Al4Si4TeS3 (Pm)

Al4Si4TeS3 was built from AlSiTe (R-3m; itself a constructed crystal) by replacing 75% of the Te by S in an ordered pattern.

Method
Structure relaxed by r2SCAN+rVV10 in our DFT code. Also run on that structure: the hybrid HSE06 (VASP). Relaxed separately: rVV10 (our DFT code).

Computing times, on virtual CPUs of a shared AMD EPYC server
Method | k-points | One run
r2SCAN+rVV10 (our DFT code) | 6×4×2 | 52 s on 1 CPU
rVV10 (our DFT code) | 6×4×2 | 55 s on 1 CPU
HSE06 (VASP) | 3×2×1 | not given
One run is the wall time to compute the 12-atom cell from scratch, at fixed geometry with those k-points, plus any analysis of its bands, orbitals and charges, which differs between methods.

Spin-orbit coupling is left out of the properties listed below, though the crystal holds Te. The formation energy's elemental references include the S8 molecule.

Structure
Monoclinic, Pm (No. 6), with a = 6.518 Å, b = 3.780 Å, c = 11.461 Å, β = 100.9°
Al 1a (0.737, 0, 0.2520), 1b (0.261, 1/2, 0.2506), 1b (0.753, 1/2, 0.7565), 1a (0.252, 0, 0.7549)
Si 1a (0.822, 0, 0.4676), 1b (0.323, 1/2, 0.4666), 1b (0.681, 1/2, 0.5411), 1a (0.181, 0, 0.5391)
S 1b (0.115, 1/2, 0.8381), 1a (0.612, 0, 0.8374), 1a (0.387, 0, 0.1671)
Te 1b (0.874, 1/2, 0.1291)

Stability
At 0 K, r2SCAN+rVV10 finds no imaginary vibration at the zone centre. Its r2SCAN+rVV10 energy of mixing from AlSiTe and AlSiS in the R-3m structure is +12 meV/atom.

Properties
Property | r2SCAN+rVV10 | HSE06 | rVV10
Band gap (eV) | 1.39 | 1.82 | 1.27
Formation energy (eV/atom) | −0.598 | n/a | −0.567
Volume per atom (Å³) | 23.10 | n/a | 23.60
Bulk modulus (GPa) | n/a | n/a | 38

In r2SCAN+rVV10 the gap is direct in this ordered cell; the valence edge is mainly Si p; the conduction edge is mainly Al p.